Relaxed crystal structures

Ca2RuIn (Immm), relaxed in r2SCAN:
{"group": "Immm", "cell": {"a": 3.335, "b": 4.315, "c": 16.105}, "sites": [["Ca", "4i", 0, 0, 0.15], ["Ru", "2b", 0, 0.5, 0.5], ["In", "2d", 0.5, 0, 0.5]]}

Ca2RuIn (Fm-3m), relaxed in r2SCAN:
{"group": "Fm-3m", "cell": {"a": 7.232}, "sites": [["Ca", "8c", 0.25, 0.25, 0.25], ["Ru", "4a", 0, 0, 0], ["In", "4b", 0.5, 0.5, 0.5]]}

Ca2RuIn (P4/mmm), relaxed in r2SCAN:
{"group": "P4/mmm", "cell": {"a": 3.56, "c": 7.411}, "sites": [["Ca", "2h", 0.5, 0.5, 0.2141], ["Ru", "1a", 0, 0, 0], ["In", "1b", 0, 0, 0.5]]}

Ca2RuIn (Pmma), relaxed in r2SCAN:
{"group": "Pmma", "cell": {"a": 4.218, "b": 4.709, "c": 11.138}, "sites": [["Ru", "2e", 0.25, 0, 0.4559], ["Ca", "2f", 0.25, 0.5, 0.6224], ["In", "2f", 0.25, 0.5, 0.9147], ["Ca", "2e", 0.25, 0, 0.1674]]}

Ca2RuIn (C2/m), relaxed in r2SCAN:
{"group": "C2/m", "cell": {"a": 13.359, "b": 4.24, "c": 9.061, "beta": 116.91}, "sites": [["Ru", "4i", 0.7498, 0, 0.9436], ["In", "4i", 0.3563, 0, 0.8495], ["Ca", "4i", -0.0323, 0, 0.1931], ["Ca", "4i", 0.3314, 0, 0.4143]]}

Ca2RuIn (P3m1), relaxed in r2SCAN:
{"group": "P3m1", "cell": {"a": 5.472, "c": 82.797}, "sites": [["Ru", "1b", "1/3", "2/3", 0], ["Ru", "3d", 0.826, 0.174, 0.0005], ["Ru", "1a", 0, 0, 0.0249], ["Ru", "3d", 0.4973, 0.5027, 0.0251], ["Ru", "1b", "1/3", "2/3", 0.0509], ["Ru", "3d", 0.8331, 0.1669, 0.0508], ["Ru", "1a", 0, 0, 0.0761], ["Ru", "3d", 0.5005, 0.4995, 0.0767], ["Ru", "1b", "1/3", "2/3", 0.1011], ["Ru", "3d", 0.8385, 0.1615, 0.1014], ["In", "1b", "1/3", "2/3", 0.1328], ["Ca", "1c", "2/3", "1/3", 0.1312], ["Ca", "1a", 0, 0, 0.1479], ["In", "1c", "2/3", "1/3", 0.1711], ["Ca", "1b", "1/3", "2/3", 0.172], ["Ca", "1a", 0, 0, 0.1922], ["In", "1b", "1/3", "2/3", 0.2145], ["Ca", "1c", "2/3", "1/3", 0.2139], ["Ca", "1a", 0, 0, 0.2356], ["In", "1c", "2/3", "1/3", 0.2575], ["Ca", "1b", "1/3", "2/3", 0.2572], ["Ca", "1a", 0, 0, 0.279], ["In", "1b", "1/3", "2/3", 0.3004], ["Ca", "1c", "2/3", "1/3", 0.301], ["Ca", "1a", 0, 0, 0.3224], ["In", "1c", "2/3", "1/3", 0.344], ["Ca", "1b", "1/3", "2/3", 0.344], ["Ca", "1a", 0, 0, 0.3657], ["In", "1b", "1/3", "2/3", 0.3875], ["Ca", "1c", "2/3", "1/3", 0.3873], ["Ca", "1a", 0, 0, 0.409], ["In", "1c", "2/3", "1/3", 0.4307], ["Ca", "1b", "1/3", "2/3", 0.4307], ["Ca", "1a", 0, 0, 0.4524], ["In", "1b", "1/3", "2/3", 0.474], ["Ca", "1c", "2/3", "1/3", 0.4741], ["Ca", "1a", 0, 0, 0.4957], ["In", "1c", "2/3", "1/3", 0.5174], ["Ca", "1b", "1/3", "2/3", 0.5174], ["Ca", "1a", 0, 0, 0.5391], ["In", "1b", "1/3", "2/3", 0.5608], ["Ca", "1c", "2/3", "1/3", 0.5607], ["Ca", "1a", 0, 0, 0.5824], ["In", "1c", "2/3", "1/3", 0.6041], ["Ca", "1b", "1/3", "2/3", 0.604], ["Ca", "1a", 0, 0, 0.6258], ["In", "1b", "1/3", "2/3", 0.6473], ["Ca", "1c", "2/3", "1/3", 0.6475], ["Ca", "1a", 0, 0, 0.6691], ["In", "1c", "2/3", "1/3", 0.6907], ["Ca", "1b", "1/3", "2/3", 0.6908], ["Ca", "1a", 0, 0, 0.7124], ["In", "1b", "1/3", "2/3", 0.7342], ["Ca", "1c", "2/3", "1/3", 0.7341], ["Ca", "1a", 0, 0, 0.7557], ["In", "1c", "2/3", "1/3", 0.7778], ["Ca", "1b", "1/3", "2/3", 0.7771], ["Ca", "1a", 0, 0, 0.7992], ["In", "1b", "1/3", "2/3", 0.8203], ["Ca", "1c", "2/3", "1/3", 0.821], ["Ca", "1a", 0, 0, 0.8428], ["In", "1c", "2/3", "1/3", 0.8632], ["Ca", "1b", "1/3", "2/3", 0.8653], ["Ca", "1a", 0, 0, 0.8858], ["In", "1b", "1/3", "2/3", 0.9111], ["Ca", "1c", "2/3", "1/3", 0.9042], ["Ca", "1a", 0, 0, 0.9279], ["In", "1c", "2/3", "1/3", 0.9708], ["Ca", "1b", "1/3", "2/3", 0.9536], ["Ca", "1a", 0, 0, 0.9725]]}

Ca2RuIn (R3m), relaxed in r2SCAN:
{"group": "R3m", "cell": {"a": 5.478, "c": 245.957}, "sites": [["Ru", "3a", 0, 0, 0], ["Ru", "9b", 0.5015, 0.4985, 0.0001], ["Ru", "3a", "1/3", "2/3", 0.0085], ["Ru", "9b", 0.8345, 0.1655, 0.0084], ["Ru", "3a", 0, 0, 0.0171], ["Ru", "9b", 0.5004, 0.4996, 0.0171], ["Ru", "3a", "1/3", "2/3", 0.0257], ["Ru", "9b", 0.8344, 0.1656, 0.0257], ["Ru", "3a", 0, 0, 0.0341], ["Ru", "9b", 0.5015, 0.4985, 0.034], ["In", "3a", "1/3", "2/3", 0.0433], ["Ca", "3a", "2/3", "1/3", 0.0443], ["Ca", "3a", 0, 0, 0.0484], ["In", "3a", "2/3", "1/3", 0.0574], ["Ca", "3a", "1/3", "2/3", 0.0566], ["Ca", "3a", 0, 0, 0.0637], ["In", "3a", "1/3", "2/3", 0.0713], ["Ca", "3a", "2/3", "1/3", 0.0712], ["Ca", "3a", 0, 0, 0.0784], ["In", "3a", "2/3", "1/3", 0.0857], ["Ca", "3a", "1/3", "2/3", 0.0857], ["Ca", "3a", 0, 0, 0.093], ["In", "3a", "1/3", "2/3", 0.1002], ["Ca", "3a", "2/3", "1/3", 0.1004], ["Ca", "3a", 0, 0, 0.1076], ["In", "3a", "2/3", "1/3", 0.1149], ["Ca", "3a", "1/3", "2/3", 0.1149], ["Ca", "3a", 0, 0, 0.1221], ["In", "3a", "1/3", "2/3", 0.1296], ["Ca", "3a", "2/3", "1/3", 0.1294], ["Ca", "3a", 0, 0, 0.1367], ["In", "3a", "2/3", "1/3", 0.1441], ["Ca", "3a", "1/3", "2/3", 0.144], ["Ca", "3a", 0, 0, 0.1514], ["In", "3a", "1/3", "2/3", 0.1583], ["Ca", "3a", "2/3", "1/3", 0.159], ["Ca", "3a", 0, 0, 0.1661], ["In", "3a", "2/3", "1/3", 0.1732], ["Ca", "3a", "1/3", "2/3", 0.1731], ["Ca", "3a", 0, 0, 0.1805], ["Ca", "3a", "2/3", "1/3", 0.1866], ["In", "3a", "1/3", "2/3", 0.191], ["Ca", "3a", 0, 0, 0.1954], ["Ca", "3a", "2/3", "1/3", 0.2015], ["In", "3a", 0, 0, 0.2089], ["Ca", "3a", "1/3", "2/3", 0.2089], ["Ca", "3a", "2/3", "1/3", 0.216], ["In", "3a", "1/3", "2/3", 0.2238], ["Ca", "3a", 0, 0, 0.2231], ["Ca", "3a", "2/3", "1/3", 0.2306], ["In", "3a", 0, 0, 0.2379], ["Ca", "3a", "1/3", "2/3", 0.2381], ["Ca", "3a", "2/3", "1/3", 0.2453], ["In", "3a", "1/3", "2/3", 0.2525], ["Ca", "3a", 0, 0, 0.2527], ["Ca", "3a", "2/3", "1/3", 0.2599], ["In", "3a", 0, 0, 0.2672], ["Ca", "3a", "1/3", "2/3", 0.2671], ["Ca", "3a", "2/3", "1/3", 0.2744], ["In", "3a", "1/3", "2/3", 0.2818], ["Ca", "3a", 0, 0, 0.2817], ["Ca", "3a", "2/3", "1/3", 0.2891], ["In", "3a", 0, 0, 0.2962], ["Ca", "3a", "1/3", "2/3", 0.2962], ["Ca", "3a", "2/3", "1/3", 0.3038], ["In", "3a", "1/3", "2/3", 0.3101], ["Ca", "3a", 0, 0, 0.3109], ["Ca", "3a", "2/3", "1/3", 0.3191], ["In", "3a", 0, 0, 0.3242], ["Ca", "3a", "1/3", "2/3", 0.3231]]}

Ca2In (R-3m), no spin, relaxed in r2SCAN:
{"group": "R-3m", "cell": {"a": 5.497, "c": 22.917}, "sites": [["In", "6c", 0, 0, 0.0669], ["Ca", "6c", 0, 0, 0.2063], ["Ca", "6c", 0, 0, 0.372]]}

Ca2RuIn (R-3m), relaxed in r2SCAN:
{"group": "R-3m", "cell": {"a": 5.474, "c": 246.872}, "sites": [["Ru", "3a", 0, 0, 0], ["Ru", "9e", 0.5, 0, 0], ["Ru", "6c", "2/3", "1/3", 0.0087], ["Ru", "18h", 0.1659, 0.8341, 0.0088], ["Ru", "6c", 0, 0, 0.017], ["Ru", "18h", 0.5003, 0.4997, 0.0169], ["In", "6c", "2/3", "1/3", 0.0263], ["Ca", "6c", "1/3", "2/3", 0.0272], ["Ca", "6c", 0, 0, 0.0314], ["In", "6c", "1/3", "2/3", 0.0403], ["Ca", "6c", "2/3", "1/3", 0.0395], ["Ca", "6c", 0, 0, 0.0466], ["In", "6c", "2/3", "1/3", 0.0541], ["Ca", "6c", "1/3", "2/3", 0.0541], ["Ca", "6c", 0, 0, 0.0613], ["In", "6c", "1/3", "2/3", 0.0685], ["Ca", "6c", "2/3", "1/3", 0.0687], ["Ca", "6c", 0, 0, 0.0759], ["In", "6c", "2/3", "1/3", 0.0831], ["Ca", "6c", "1/3", "2/3", 0.0831], ["Ca", "6c", 0, 0, 0.0904], ["In", "6c", "1/3", "2/3", 0.0978], ["Ca", "6c", "2/3", "1/3", 0.0975], ["Ca", "6c", 0, 0, 0.1049], ["In", "6c", "2/3", "1/3", 0.1121], ["Ca", "6c", "1/3", "2/3", 0.1122], ["Ca", "6c", 0, 0, 0.1195], ["In", "6c", "1/3", "2/3", 0.1263], ["Ca", "6c", "2/3", "1/3", 0.1272], ["Ca", "6c", 0, 0, 0.1341], ["In", "6c", "2/3", "1/3", 0.1416], ["Ca", "6c", "1/3", "2/3", 0.1406], ["Ca", "6c", 0, 0, 0.1485], ["In", "6c", "1/3", "2/3", 0.1594], ["Ca", "6c", "2/3", "1/3", 0.1548], ["Ca", "6c", 0, 0, 0.1636]]}

Ca2RuIn (C2/m), relaxed in r2SCAN:
{"group": "C2/m", "cell": {"a": 9.621, "b": 5.384, "c": 48.477, "beta": 90.72}, "sites": [["Ca", "4i", 0.0076, 0, 0.5598], ["Ca", "4i", 0.0334, 0, 0.7577], ["Ca", "4i", 0.2586, 0, 0.0244], ["Ca", "4i", 0.277, 0, 0.1451], ["Ca", "4i", 0.309, 0, 0.2861], ["Ca", "4i", 0.3297, 0, 0.3767], ["Ca", "4i", 0.338, 0, 0.5915], ["Ca", "4i", 0.3364, 0, 0.5181], ["Ca", "4i", 0.3465, 0, 0.667], ["Ca", "4i", 0.3767, 0, 0.8026], ["Ca", "4i", 0.3953, 0, 0.8835], ["Ca", "4i", 0.3911, 0, 0.9483], ["Ru", "4g", 0, 0.2696, 0], ["Ru", "4i", 0.05, 0, 0.9577], ["Ru", "4i", 0.063, 0, 0.881], ["Ru", "4i", 0.1103, 0, 0.0824], ["Ru", "8j", 0.1538, 0.2755, 0.9163], ["In", "4i", 0.0001, 0, 0.3706], ["In", "4i", 0.0197, 0, 0.6904], ["In", "4i", 0.0517, 0, 0.826], ["In", "4i", 0.2975, 0, 0.2171], ["In", "4i", 0.3237, 0, 0.4495], ["In", "4i", 0.3635, 0, 0.7351]]}
